Relaxed structures from a DFT study of an O vacancy in a stack of monoclinic HfO2(010) between W(110) electrodes

They can include metastable forms and reference structures, such as a clean host or a free molecule. Learned potentials proposed many of the starting structures, and made any amorphous part.

A periodic cell (Hf56O111W75, net moment 1 μB), relaxed in r2SCAN:
242
Lattice="10.59 0 0 -1.6816 10.0883 0 0.0803 -0.7164 30.0287" pbc="T T T"
W 6.139 7.552 0.018
W 5.554 2.243 0.085
W 8.53 5.527 0.127
W 0.773 6.157 0.053
W 3.333 6.866 0.088
W 3.219 4.233 0.158
W 4.112 0.459 2.168
W 6.844 1.14 2.153
W 9.554 1.813 2.151
W 1.664 2.472 2.187
W 4.376 3.154 2.237
W 7.096 3.835 2.231
W 9.817 4.486 2.207
W 7.36 6.524 2.219
W -0.523 7.194 2.227
W 2.189 7.872 2.232
W 4.9 8.552 2.181
W 7.633 9.21 2.176
W -0.259 9.881 2.167
W 1.913 5.161 2.251
W 4.672 5.85 2.266
W 8.082 0.135 4.399
W 0.197 0.81 4.428
W 2.899 1.478 4.435
W 5.621 2.145 4.43
W 8.334 2.82 4.422
W 5.88 4.842 4.447
W 6.143 7.542 4.429
W 8.848 8.205 4.434
W 0.947 8.887 4.44
W 3.675 9.554 4.419
W 0.446 3.487 4.455
W 3.155 4.163 4.482
W 8.594 5.513 4.458
W 0.704 6.194 4.468
W 3.415 6.865 4.46
W 6.84 1.145 6.623
W 9.577 1.793 6.646
W 4.936 8.562 6.632
W 4.125 0.48 6.655
W 4.385 3.168 6.691
W 7.118 3.837 6.677
W -0.738 4.52 6.705
W 1.911 5.158 6.71
W 4.669 5.865 6.658
W 7.39 6.516 6.683
W -0.533 7.174 6.716
W 2.19 7.873 6.672
W 7.611 9.196 6.657
W -0.26 9.879 6.68
W 1.666 2.492 6.751
W 8.369 2.86 8.72
W 3.36 6.889 8.728
W 3.684 9.568 8.795
W 8.057 0.159 8.912
W 0.059 0.749 8.859
W 2.968 1.495 8.922
W 5.652 2.129 8.895
W 3.217 4.228 8.851
W 5.912 4.865 8.88
W 6.105 7.52 8.855
W 0.87 8.919 8.881
W 0.656 6.221 8.984
W 8.821 8.182 8.966
W 0.487 3.495 9.111
W 8.582 5.467 9.084
O 2.31 3.04 10.301
O 2.611 0.132 10.623
O 0.083 1.875 10.566
O 4.514 4.783 10.573
O 5.569 7.516 10.85
O 3.627 9.49 10.819
O 7.967 0.051 10.887
O 5.896 2.375 11.019
Hf 7.317 8.495 11.431
Hf 7.819 3.478 11.509
Hf 1.959 8.64 11.54
Hf 3.97 2.943 11.578
Hf 0.995 0.741 11.941
Hf 0.115 5.718 11.915
Hf 5.442 5.917 12.034
Hf 6.359 0.565 12.082
O 1.813 6.848 12.504
O 2.659 1.786 12.673
O 7.94 1.857 12.726
O 7.148 6.876 12.718
O 9.229 4.399 12.815
O 8.514 9.505 12.891
O 6.606 4.413 13.008
O 3.999 4.415 13.061
O 1.229 4.502 13.113
O 0.573 9.375 13.094
O 3.176 9.496 13.191
O 5.159 1.93 13.309
O -0.799 6.872 13.326
O 5.842 9.418 13.281
O 4.416 6.895 13.442
O 0.086 1.799 13.459
Hf 2.696 5.783 14.049
Hf 8.947 0.737 14.12
Hf 8.106 5.767 14.07
Hf 3.577 0.729 14.172
Hf 0.098 3.511 14.532
Hf -0.753 8.548 14.529
Hf 5.343 3.56 14.607
Hf 4.506 8.574 14.639
O 8.939 2.477 15.213
O 2.742 7.499 15.235
O 8.118 7.501 15.207
O 3.652 2.468 15.289
O 6.802 4.904 15.549
O 2.328 -0.137 15.624
O 10.303 -0.143 15.641
O 1.521 4.905 15.615
O 9.461 4.916 15.615
O 4.981 -0.126 15.749
O 7.659 -0.107 15.69
O 4.145 4.922 15.705
O 6.281 2.45 16.031
O 0.143 7.504 16.029
O 0.999 2.473 16.051
O 5.46 7.509 16.066
Hf 2.712 3.53 16.732
Hf 8.021 3.51 16.682
Hf 1.874 8.562 16.738
Hf 7.206 8.564 16.702
Hf 0.14 5.768 17.127
Hf 0.978 0.735 17.16
Hf 6.298 0.73 17.18
Hf 5.436 5.799 17.153
O 8.025 1.794 17.807
O 1.862 6.832 17.836
O 7.187 6.82 17.81
O 2.719 1.796 17.864
O 4.004 4.381 18.238
O 6.64 4.391 18.214
O 9.297 4.386 18.157
O 3.166 9.441 18.237
O 8.468 9.434 18.173
O 1.35 4.394 18.279
O 0.514 9.43 18.266
O 5.824 9.421 18.285
O 0.057 1.788 18.642
O -0.766 6.806 18.632
O 4.517 6.823 18.646
O 5.432 1.786 18.727
Hf 3.644 0.741 19.337
Hf 8.913 0.733 19.31
Hf 8.086 5.746 19.286
Hf 2.766 5.803 19.339
Hf 0.066 3.518 19.746
Hf 5.324 3.577 19.689
Hf -0.751 8.537 19.736
Hf 4.545 8.563 19.763
O 8.87 2.479 20.394
O 2.807 7.52 20.444
O 8.11 7.463 20.398
O 3.738 2.456 20.494
O 6.783 4.75 20.729
O 10.286 -0.161 20.832
O 2.363 -0.144 20.77
O 7.629 -0.139 20.777
O 1.502 4.921 20.791
O 5.005 -0.124 20.897
O 4.14 4.916 20.901
O 9.444 4.907 20.881
O 1.012 2.457 21.175
O 0.173 7.509 21.229
O 5.485 7.456 21.19
Hf 2.698 3.535 21.938
Hf 8.033 3.547 21.938
Hf 7.194 8.527 21.871
Hf 1.881 8.581 21.935
Hf 0.989 0.712 22.312
Hf 6.235 0.673 22.413
Hf 0.149 5.79 22.37
Hf 5.393 5.788 22.399
O 7.936 1.765 22.915
O 2.683 1.8 22.982
O 7.167 6.815 23.037
O 1.866 6.875 23.085
O 6.579 4.318 23.317
O 5.802 9.335 23.318
O 1.324 4.381 23.443
O 9.268 4.375 23.407
O 0.524 9.447 23.433
O 3.171 9.432 23.413
O 8.495 9.351 23.358
O 3.93 4.444 23.456
O 0.039 1.772 23.714
O 5.317 1.868 23.793
O -0.715 6.834 23.843
O 4.483 6.852 23.852
Hf 8.897 0.634 24.371
Hf 3.573 0.798 24.538
Hf 8.102 5.757 24.487
Hf 2.739 5.796 24.562
Hf -0.008 3.423 24.962
Hf 5.275 3.577 24.997
Hf -0.655 8.598 25.028
Hf 4.561 8.632 24.961
O 7.36 0.146 25.605
O 9.064 2.184 25.61
O 3.487 2.533 25.645
O 6.685 4.981 25.706
O 2.372 -0.118 25.929
O 4.94 -0.035 25.934
O 1.323 4.945 25.924
O 8.556 7.21 25.869
O 3.08 7.398 25.956
O 10.116 -0.374 26.05
O 9.269 4.649 26.134
O 3.965 4.931 26.213
O 5.838 7.593 26.291
O 0.519 7.573 26.426
O 0.854 2.393 26.497
O 6.144 2.656 26.571
Hf 2.45 3.596 27.104
Hf 1.974 8.9 27.186
Hf 6.415 0.748 27.398
Hf 9.928 1.229 27.405
Hf 7.506 4.072 27.363
Hf -0.185 5.947 27.372
Hf 7.495 8.079 27.385
Hf 4.518 6.564 27.513
O 8.236 -0.284 27.896
O 8.204 2.167 27.907
O 4.013 8.729 27.872
O 6.011 5.263 28.238
O 8.518 6.029 28.21
O 0.653 4.308 28.328
O 4.503 0.844 28.41
O 2.346 2.389 28.764
W 8.17 -0.593 29.942
W 3.01 0.697 29.88
W 8.381 2.198 29.941
W 0.528 2.707 29.945
W 3.737 8.704 29.889
W 0.323 -0.008 29.961
W 5.84 4.161 30.022
W 8.961 7.441 29.966
W 1.033 8.143 29.974

A periodic cell (Hf56O111W75), relaxed in r2SCAN:
242
Lattice="10.59 0 0 -1.6816 10.0883 0 0.0803 -0.7164 30.0287" pbc="T T T"
W 5.751 4.883 -0.001
W 0.769 6.167 0.043
W 6.134 7.559 0.019
W 5.549 2.248 0.086
W 8.518 5.524 0.137
W 3.325 6.868 0.089
W 3.21 4.238 0.157
W 4.103 0.463 2.165
W 6.837 1.143 2.151
W 9.547 1.814 2.15
W 1.657 2.475 2.186
W 4.366 3.157 2.236
W 7.088 3.837 2.234
W 9.811 4.488 2.207
W 1.905 5.165 2.248
W 7.351 6.527 2.219
W -0.53 7.194 2.223
W 2.181 7.876 2.23
W 4.892 8.555 2.18
W 7.625 9.212 2.175
W -0.267 9.884 2.164
W 4.662 5.853 2.266
W 8.073 0.136 4.397
W 0.189 0.811 4.427
W 2.89 1.48 4.434
W 5.611 2.145 4.428
W 8.327 2.821 4.42
W 5.871 4.845 4.446
W 6.133 7.544 4.429
W 8.84 8.206 4.431
W 0.939 8.89 4.439
W 3.666 9.556 4.418
W 0.438 3.489 4.454
W 3.146 4.166 4.482
W 8.585 5.514 4.457
W 0.695 6.196 4.467
W 3.406 6.867 4.459
W 6.831 1.144 6.621
W 9.568 1.794 6.644
W 4.928 8.562 6.632
W 4.116 0.48 6.654
W 4.376 3.17 6.691
W 7.107 3.835 6.671
W -0.748 4.521 6.704
W 1.901 5.159 6.71
W 4.66 5.867 6.659
W 7.381 6.516 6.681
W -0.54 7.176 6.712
W 2.179 7.873 6.67
W 7.602 9.196 6.655
W -0.269 9.88 6.68
W 1.656 2.493 6.752
W 8.356 2.861 8.715
W 3.347 6.891 8.724
W 3.67 9.567 8.793
W 8.048 0.161 8.91
W 0.047 0.749 8.861
W 2.959 1.498 8.921
W 5.643 2.128 8.891
W 3.208 4.229 8.852
W 5.906 4.864 8.879
W 6.098 7.52 8.863
W 0.86 8.918 8.881
W 0.638 6.223 8.987
W 8.808 8.182 8.96
W 0.48 3.492 9.114
W 8.567 5.468 9.056
O 2.308 3.039 10.304
O 2.6 0.126 10.615
O 0.077 1.872 10.565
O 4.519 4.776 10.565
O 3.61 9.52 10.815
O 7.947 0.058 10.879
O 5.555 7.519 10.85
O 5.895 2.362 11.013
Hf 7.301 8.505 11.441
Hf 7.823 3.458 11.526
Hf 3.973 2.936 11.588
Hf 1.958 8.649 11.561
Hf 0.141 5.72 11.933
Hf 0.994 0.744 11.952
Hf 5.442 5.912 12.036
Hf 6.352 0.557 12.105
O 1.833 6.846 12.505
O 2.664 1.778 12.673
O 7.938 1.847 12.732
O 7.16 6.861 12.695
O 9.227 4.407 12.785
O 8.513 9.505 12.884
O 4.005 4.412 13.048
O 6.609 4.405 13.001
O 1.236 4.5 13.125
O 0.571 9.373 13.089
O 3.176 9.486 13.195
O 5.159 1.925 13.304
O -0.79 6.869 13.324
O 5.849 9.403 13.275
O 4.431 6.887 13.447
O 0.086 1.8 13.458
Hf 8.953 0.727 14.138
Hf 2.712 5.773 14.07
Hf 8.11 5.763 14.076
Hf 3.581 0.725 14.19
Hf -0.749 8.54 14.54
Hf 0.108 3.503 14.555
Hf 5.351 3.555 14.615
Hf 4.516 8.558 14.656
O 8.942 2.474 15.215
O 2.746 7.495 15.233
O 8.114 7.497 15.197
O 3.658 2.467 15.286
O 10.304 -0.15 15.636
O 2.328 -0.147 15.618
O 1.529 4.901 15.622
O 6.809 4.896 15.551
O 9.468 4.915 15.605
O 4.982 -0.13 15.742
O 7.661 -0.122 15.683
O 4.155 4.922 15.683
O 6.288 2.441 16.021
O 1.001 2.467 16.05
O 0.145 7.496 16.026
O 5.454 7.49 16.078
Hf 8.02 3.511 16.697
Hf 7.198 8.547 16.715
Hf 1.876 8.552 16.748
Hf 2.729 3.534 16.751
Hf 0.145 5.763 17.14
Hf 0.977 0.734 17.164
Hf 6.294 0.725 17.184
Hf 5.431 5.766 17.189
O 2.717 1.784 17.843
O 8.025 1.789 17.803
O 1.867 6.825 17.84
O 7.186 6.806 17.809
O 9.306 4.388 18.149
O 3.998 4.398 18.212
O 6.651 4.366 18.246
O 3.166 9.425 18.227
O 8.465 9.432 18.171
O 1.354 4.387 18.28
O 0.514 9.425 18.261
O 5.823 9.417 18.277
O 0.066 1.785 18.64
O -0.762 6.815 18.627
O 5.412 1.776 18.696
O 4.526 6.83 18.652
Hf 3.642 0.739 19.326
Hf 8.913 0.734 19.31
Hf 8.092 5.749 19.296
Hf 2.795 5.782 19.334
Hf -0.751 8.536 19.74
Hf 0.076 3.519 19.753
Hf 5.406 3.491 19.807
Hf 4.545 8.567 19.77
O 8.905 2.482 20.384
O 8.111 7.478 20.394
O 3.701 2.457 20.458
O 2.82 7.507 20.454
O 6.794 4.851 20.746
O 10.288 -0.152 20.838
O 2.362 -0.146 20.767
O 7.636 -0.138 20.763
O 1.514 4.922 20.794
O 5 -0.123 20.878
O 4.162 4.892 20.909
O 9.452 4.914 20.864
O 1.018 2.461 21.186
O 0.174 7.508 21.229
O 5.485 7.466 21.199
Hf 2.713 3.538 21.929
Hf 7.979 3.519 21.885
Hf 7.184 8.539 21.87
Hf 1.89 8.585 21.925
Hf 0.996 0.713 22.304
Hf 6.23 0.794 22.345
Hf 0.139 5.783 22.36
Hf 5.405 5.79 22.392
O 7.964 1.776 22.926
O 2.701 1.801 22.972
O 7.16 6.845 23.058
O 1.854 6.885 23.092
O 5.797 9.372 23.301
O 1.329 4.383 23.441
O 6.596 4.36 23.362
O 9.266 4.369 23.41
O 8.496 9.35 23.367
O 0.522 9.451 23.431
O 3.156 9.463 23.403
O 3.933 4.452 23.466
O 0.057 1.759 23.729
O 5.327 1.884 23.83
O -0.732 6.834 23.837
O 4.474 6.864 23.845
Hf 8.887 0.632 24.345
Hf 3.576 0.808 24.525
Hf 8.092 5.739 24.465
Hf 2.736 5.809 24.547
Hf -0.019 3.427 24.93
Hf 4.55 8.67 24.899
Hf 5.274 3.597 25
Hf -0.657 8.598 25.009
O 7.365 0.146 25.609
O 9.07 2.168 25.612
O 3.478 2.548 25.651
O 6.675 5.005 25.736
O 2.373 -0.111 25.922
O 4.942 -0.023 25.936
O 1.307 4.955 25.919
O 8.6 7.176 25.909
O 3.088 7.417 25.95
O 10.118 -0.394 26.072
O 9.254 4.626 26.133
O 3.952 4.949 26.225
O 5.838 7.612 26.286
O 0.536 7.58 26.407
O 0.847 2.406 26.497
O 6.137 2.671 26.589
Hf 2.438 3.606 27.088
Hf 1.974 8.902 27.159
Hf -0.21 5.957 27.316
Hf 6.415 0.756 27.378
Hf 9.928 1.245 27.372
Hf 7.499 4.09 27.366
Hf 7.495 8.093 27.359
Hf 4.517 6.588 27.484
O 8.239 -0.268 27.901
O 8.211 2.185 27.91
O 4.008 8.738 27.881
O 8.523 5.984 28.237
O 0.616 4.334 28.333
O 6.002 5.289 28.259
O 4.508 0.858 28.42
O 2.336 2.405 28.759
W 8.164 -0.594 29.936
W 3.003 0.704 29.871
W 8.374 2.2 29.94
W 0.523 2.708 29.948
W 3.73 8.707 29.885
W 0.321 -0.006 29.967
W 8.952 7.441 29.96
W 1.023 8.148 29.97

A periodic cell (Hf56O111W75, net moment 1 μB), relaxed in HSE06:
242
Lattice="10.59 0 0 -1.6816 10.0883 0 0.0803 -0.7164 30.0287" pbc="T T T"
W 5.798 4.895 0.016
W 6.169 7.554 0.044
W 5.593 2.255 0.109
W 8.562 5.542 0.137
W 0.814 6.165 0.074
W 3.372 6.876 0.118
W 3.252 4.235 0.184
W 4.155 0.467 2.193
W 6.881 1.145 2.163
W 9.594 1.822 2.164
W 1.703 2.477 2.204
W -0.736 4.496 2.214
W 7.401 6.533 2.23
W -0.483 7.199 2.241
W 4.942 8.558 2.2
W 7.673 9.22 2.192
W -0.217 9.888 2.185
W 4.418 3.163 2.25
W 7.14 3.842 2.251
W 1.954 5.166 2.265
W 4.713 5.854 2.288
W 2.234 7.879 2.252
W 8.125 0.142 4.417
W 0.239 0.818 4.436
W 2.947 1.481 4.444
W 8.377 2.825 4.428
W 6.187 7.547 4.439
W 8.892 8.211 4.441
W 3.719 9.562 4.438
W 5.669 2.152 4.452
W 0.491 3.491 4.465
W 3.202 4.168 4.498
W 5.923 4.848 4.456
W 8.641 5.514 4.47
W 0.752 6.204 4.476
W 3.46 6.871 4.476
W 0.991 8.892 4.454
W 6.889 1.148 6.639
W 4.174 0.485 6.67
W 9.624 1.795 6.659
W 4.436 3.165 6.705
W 7.17 3.833 6.705
W -0.693 4.525 6.696
W 1.963 5.163 6.716
W 4.715 5.869 6.668
W 7.437 6.525 6.677
W -0.483 7.174 6.718
W 2.251 7.874 6.69
W 4.975 8.574 6.652
W 7.658 9.205 6.653
W -0.208 9.883 6.677
W 1.716 2.495 6.751
W 8.422 2.852 8.726
W 3.264 4.227 8.846
W 3.42 6.883 8.752
W 6.184 7.518 8.809
W 3.755 9.597 8.831
W 8.105 0.139 8.944
W 0.119 0.753 8.854
W 3.018 1.494 8.943
W 5.95 4.868 8.873
W 0.918 8.932 8.868
W 5.673 2.094 8.956
W 0.724 6.225 8.95
W 8.89 8.177 8.959
W 0.546 3.502 9.088
W 8.622 5.448 9.091
O 2.319 3.05 10.268
O 0.11 1.879 10.521
O 2.645 0.135 10.626
O 4.542 4.803 10.564
O 5.693 7.421 10.786
O 3.712 9.086 10.82
O 8.07 -0.048 10.899
O 5.897 2.506 11.037
Hf 7.404 8.392 11.424
Hf 7.777 3.507 11.511
Hf 3.95 2.968 11.591
Hf 1.929 8.61 11.554
Hf 6.344 0.55 11.829
Hf 0.977 0.736 11.935
Hf 0.023 5.713 11.901
Hf 5.406 5.935 12.065
O 1.713 6.839 12.494
O 7.899 1.843 12.632
O 2.602 1.813 12.662
O 9.181 4.403 12.847
O 7.064 6.904 12.813
O 8.483 9.496 12.898
O 6.569 4.438 13.022
O 3.953 4.443 13.058
O 1.16 4.519 13.112
O 0.528 9.398 13.095
O 3.123 9.565 13.107
O 5.747 9.477 13.237
O 5.099 1.961 13.252
O -0.872 6.887 13.308
O 0.022 1.797 13.421
O 4.313 6.936 13.383
Hf 2.634 5.795 14.039
Hf 3.545 0.748 14.138
Hf 8.868 0.74 14.062
Hf 8.072 5.767 14.101
Hf 0.048 3.495 14.514
Hf -0.797 8.56 14.531
Hf 5.302 3.548 14.596
Hf 4.461 8.615 14.581
O 8.877 2.477 15.177
O 2.697 7.52 15.203
O 8.113 7.49 15.245
O 3.623 2.471 15.282
O 2.293 -0.135 15.615
O 10.256 -0.141 15.627
O 1.483 4.901 15.61
O 6.765 4.896 15.558
O 9.428 4.899 15.623
O 4.945 -0.121 15.716
O 7.619 -0.108 15.668
O 4.108 4.921 15.69
O 6.249 2.449 16.02
O 0.965 2.47 16.035
O 0.122 7.502 16.015
O 5.426 7.518 16.013
Hf 2.674 3.53 16.722
Hf 7.984 3.502 16.678
Hf 1.838 8.564 16.717
Hf 7.162 8.573 16.687
Hf 0.943 0.735 17.144
Hf 0.11 5.772 17.119
Hf 5.4 5.818 17.126
Hf 6.263 0.73 17.162
O 7.984 1.792 17.804
O 1.824 6.838 17.831
O 7.131 6.836 17.814
O 2.676 1.802 17.861
O 3.967 4.391 18.23
O 6.602 4.406 18.203
O 9.259 4.39 18.159
O 8.434 9.441 18.166
O 3.133 9.452 18.22
O 1.315 4.404 18.274
O 0.481 9.439 18.259
O 5.788 9.432 18.277
O 0.017 1.79 18.631
O -0.81 6.809 18.619
O 4.473 6.832 18.627
O 5.389 1.792 18.706
Hf 3.615 0.746 19.326
Hf 8.887 0.734 19.303
Hf 2.736 5.809 19.328
Hf 8.051 5.753 19.273
Hf 0.038 3.513 19.74
Hf 5.291 3.581 19.67
Hf -0.777 8.534 19.728
Hf 4.517 8.56 19.753
O 8.856 2.471 20.399
O 2.791 7.519 20.442
O 8.094 7.46 20.4
O 3.721 2.455 20.492
O 6.761 4.733 20.722
O 2.343 -0.152 20.767
O 10.266 -0.169 20.831
O 7.608 -0.149 20.775
O 1.482 4.912 20.79
O 4.985 -0.131 20.893
O 4.119 4.91 20.897
O 9.421 4.898 20.884
O 1.001 2.454 21.17
O 0.161 7.503 21.221
O 5.468 7.454 21.184
Hf 2.68 3.528 21.935
Hf 8.016 3.542 21.936
Hf 7.173 8.522 21.869
Hf 1.859 8.575 21.932
Hf 0.974 0.713 22.308
Hf 6.222 0.667 22.407
Hf 0.136 5.786 22.364
Hf 5.375 5.786 22.393
O 7.916 1.761 22.922
O 2.663 1.797 22.99
O 7.145 6.808 23.032
O 1.848 6.873 23.09
O 6.567 4.323 23.319
O 5.786 9.338 23.322
O 1.314 4.386 23.446
O 9.254 4.368 23.415
O 0.507 9.448 23.429
O 3.158 9.434 23.414
O 8.477 9.358 23.359
O 3.92 4.441 23.459
O 0.021 1.773 23.715
O 5.304 1.86 23.795
O -0.733 6.824 23.841
O 4.466 6.847 23.858
Hf 8.888 0.636 24.373
Hf 3.569 0.79 24.537
Hf 8.085 5.753 24.484
Hf 2.731 5.79 24.562
Hf -0.016 3.42 24.97
Hf 5.272 3.565 25.002
Hf -0.667 8.58 25.023
Hf 4.553 8.627 24.966
O 7.36 0.13 25.615
O 9.076 2.171 25.629
O 3.497 2.522 25.654
O 6.687 4.959 25.716
O 8.509 7.227 25.83
O 2.382 -0.154 25.922
O 4.934 -0.052 25.948
O 1.328 4.924 25.933
O 3.076 7.388 25.969
O 10.123 -0.379 26.066
O 9.268 4.651 26.163
O 3.962 4.922 26.226
O 5.824 7.592 26.314
O 0.492 7.551 26.446
O 0.86 2.391 26.505
O 6.158 2.647 26.577
Hf 2.458 3.581 27.114
Hf 1.97 8.872 27.183
Hf 6.427 0.736 27.413
Hf 9.934 1.222 27.416
Hf 7.498 4.057 27.38
Hf -0.162 5.917 27.41
Hf 7.501 8.077 27.381
Hf 4.52 6.554 27.529
O 8.253 -0.285 27.911
O 8.217 2.161 27.924
O 4.009 8.724 27.886
O 8.55 6.118 28.22
O 6.046 5.302 28.263
O 0.705 4.288 28.355
O 4.548 0.857 28.456
O 2.383 2.388 28.792
W 3.055 0.716 29.908
W 3.76 8.705 29.894
W 8.202 -0.594 29.954
W 0.36 -0.001 29.983
W 8.416 2.209 29.955
W 0.571 2.734 29.958
W 8.995 7.45 29.992
W 1.07 8.16 30.008

A periodic cell (Hf56O111W75), relaxed in HSE06:
242
Lattice="10.59 0 0 -1.6816 10.0883 0 0.0803 -0.7164 30.0287" pbc="T T T"
W 5.762 4.903 0.014
W 6.147 7.567 0.035
W 5.563 2.265 0.1
W 8.529 5.538 0.148
W 0.786 6.176 0.058
W 3.335 6.881 0.108
W 3.216 4.244 0.174
W 4.117 0.474 2.179
W 6.847 1.152 2.152
W 9.56 1.826 2.155
W 1.667 2.484 2.196
W 4.38 3.169 2.24
W 7.103 3.848 2.245
W 9.821 4.499 2.212
W 7.365 6.539 2.224
W -0.516 7.203 2.231
W 2.196 7.886 2.24
W 4.907 8.565 2.188
W 7.639 9.225 2.183
W -0.253 9.895 2.172
W 1.918 5.175 2.254
W 4.677 5.863 2.276
W 8.088 0.147 4.401
W 0.2 0.824 4.429
W 2.905 1.49 4.434
W 5.628 2.156 4.435
W 8.339 2.831 4.417
W 5.884 4.856 4.443
W 6.148 7.556 4.43
W 8.853 8.219 4.431
W 0.951 8.9 4.444
W 3.68 9.57 4.423
W 0.452 3.499 4.455
W 3.162 4.176 4.486
W 8.601 5.524 4.462
W 0.709 6.208 4.467
W 3.42 6.879 4.462
W 6.845 1.157 6.62
W 9.583 1.805 6.646
W 4.943 8.576 6.633
W 4.133 0.488 6.653
W 1.671 2.501 6.745
W 4.389 3.177 6.686
W 7.126 3.845 6.677
W -0.733 4.532 6.691
W 1.917 5.166 6.705
W 4.675 5.876 6.654
W 7.395 6.532 6.677
W -0.526 7.184 6.707
W 2.2 7.881 6.666
W 7.614 9.209 6.652
W -0.254 9.889 6.675
W 8.366 2.871 8.704
W 3.374 6.894 8.711
W 3.222 4.234 8.843
W 6.11 7.53 8.847
W 3.687 9.577 8.791
W 8.059 0.17 8.918
W 0.062 0.761 8.856
W 2.968 1.505 8.913
W 5.655 2.133 8.89
W 5.91 4.877 8.864
W 8.825 8.196 8.949
W 0.88 8.933 8.87
W 8.57 5.473 9.048
W 0.66 6.229 8.954
W 0.503 3.5 9.099
O 2.308 3.041 10.272
O 0.093 1.881 10.54
O 2.616 0.134 10.607
O 4.525 4.776 10.555
O 5.581 7.519 10.837
O 3.62 9.469 10.811
O 7.973 0.039 10.877
O 5.885 2.38 11.008
Hf 7.325 8.482 11.431
Hf 7.798 3.467 11.519
Hf 3.965 2.944 11.577
Hf 1.949 8.654 11.561
Hf 0.991 0.745 11.938
Hf 0.111 5.73 11.918
Hf 5.434 5.925 12.025
Hf 6.354 0.557 12.062
O 1.804 6.85 12.491
O 2.652 1.786 12.662
O 7.927 1.854 12.71
O 7.134 6.872 12.717
O 9.205 4.422 12.778
O 8.507 9.509 12.883
O 3.992 4.42 13.04
O 6.593 4.417 12.992
O 1.206 4.523 13.123
O 0.56 9.387 13.083
O 3.166 9.505 13.18
O 5.142 1.933 13.282
O -0.812 6.876 13.317
O 5.827 9.431 13.274
O 0.069 1.803 13.44
O 4.399 6.899 13.421
Hf 8.941 0.733 14.125
Hf 2.695 5.78 14.059
Hf 8.102 5.769 14.078
Hf 3.575 0.735 14.18
Hf 0.097 3.5 14.547
Hf -0.76 8.545 14.536
Hf 5.339 3.554 14.605
Hf 4.503 8.563 14.643
O 8.938 2.474 15.21
O 2.741 7.497 15.227
O 8.12 7.497 15.208
O 3.658 2.468 15.283
O 6.801 4.889 15.546
O 10.294 -0.151 15.629
O 2.322 -0.149 15.612
O 1.522 4.896 15.617
O 9.46 4.908 15.601
O 4.974 -0.135 15.734
O 7.654 -0.126 15.682
O 4.147 4.918 15.676
O 6.288 2.44 16.008
O 1.002 2.466 16.037
O 0.146 7.496 16.017
O 5.452 7.49 16.06
Hf 2.719 3.535 16.747
Hf 8.009 3.509 16.694
Hf 7.186 8.55 16.712
Hf 1.865 8.552 16.743
Hf 0.139 5.768 17.134
Hf 0.97 0.738 17.159
Hf 6.287 0.729 17.177
Hf 5.422 5.773 17.181
O 2.699 1.788 17.845
O 8.007 1.793 17.807
O 1.851 6.829 17.841
O 7.165 6.813 17.814
O 9.296 4.396 18.148
O 3.988 4.408 18.209
O 6.64 4.375 18.241
O 3.156 9.435 18.224
O 8.455 9.441 18.169
O 1.345 4.395 18.276
O 0.505 9.433 18.257
O 5.813 9.427 18.276
O 0.049 1.789 18.631
O -0.78 6.819 18.618
O 4.507 6.835 18.643
O 5.391 1.782 18.683
Hf 3.635 0.743 19.324
Hf 8.906 0.739 19.31
Hf 2.787 5.787 19.333
Hf 8.084 5.755 19.294
Hf -0.76 8.536 19.737
Hf 0.068 3.517 19.75
Hf 5.399 3.488 19.805
Hf 4.536 8.566 19.767
O 8.91 2.48 20.392
O 8.113 7.478 20.399
O 3.704 2.455 20.465
O 2.821 7.507 20.458
O 6.79 4.845 20.744
O 2.356 -0.152 20.767
O 10.283 -0.157 20.838
O 7.63 -0.145 20.764
O 1.509 4.916 20.795
O 4.993 -0.128 20.878
O 4.157 4.886 20.909
O 9.447 4.909 20.865
O 1.023 2.46 21.18
O 0.176 7.506 21.224
O 5.484 7.465 21.196
Hf 2.707 3.535 21.931
Hf 7.973 3.52 21.886
Hf 7.175 8.536 21.872
Hf 1.881 8.582 21.927
Hf 0.991 0.717 22.304
Hf 6.225 0.797 22.341
Hf 0.137 5.786 22.36
Hf 5.4 5.793 22.392
O 7.951 1.778 22.933
O 2.686 1.803 22.983
O 7.147 6.845 23.062
O 1.842 6.886 23.099
O 5.79 9.381 23.303
O 1.326 4.391 23.444
O 6.592 4.368 23.365
O 9.262 4.373 23.414
O 8.486 9.359 23.372
O 0.513 9.455 23.429
O 3.15 9.471 23.406
O 3.93 4.457 23.471
O 0.041 1.765 23.723
O 5.318 1.884 23.832
O -0.743 6.833 23.837
O 4.463 6.866 23.848
Hf 8.88 0.637 24.347
Hf 3.576 0.808 24.527
Hf 8.085 5.74 24.47
Hf 2.734 5.81 24.551
Hf -0.022 3.428 24.934
Hf 4.547 8.671 24.902
Hf 5.272 3.592 25.006
Hf -0.663 8.588 25.009
O 7.365 0.139 25.616
O 9.083 2.161 25.625
O 3.486 2.546 25.661
O 6.677 4.994 25.744
O 2.38 -0.133 25.916
O 4.939 -0.031 25.947
O 1.31 4.943 25.927
O 8.576 7.188 25.898
O 3.087 7.415 25.958
O 10.121 -0.394 26.086
O 9.254 4.631 26.145
O 3.947 4.948 26.235
O 5.827 7.616 26.304
O 0.521 7.568 26.42
O 0.851 2.409 26.501
O 6.147 2.67 26.593
Hf 2.44 3.601 27.099
Hf 1.969 8.889 27.159
Hf -0.199 5.94 27.341
Hf 6.419 0.755 27.388
Hf 9.929 1.249 27.376
Hf 7.492 4.092 27.383
Hf 7.493 8.104 27.359
Hf 4.512 6.589 27.497
O 8.245 -0.259 27.91
O 8.221 2.192 27.922
O 3.998 8.739 27.892
O 6.018 5.323 28.28
O 8.54 6.004 28.25
O 0.639 4.322 28.351
O 4.53 0.866 28.454
O 2.346 2.406 28.78
W 8.176 -0.591 29.944
W 3.024 0.727 29.889
W 8.384 2.212 29.948
W 3.731 8.71 29.886
W 0.338 -0.002 29.982
W 0.543 2.736 29.956
W 8.962 7.445 29.975
W 1.034 8.169 29.991
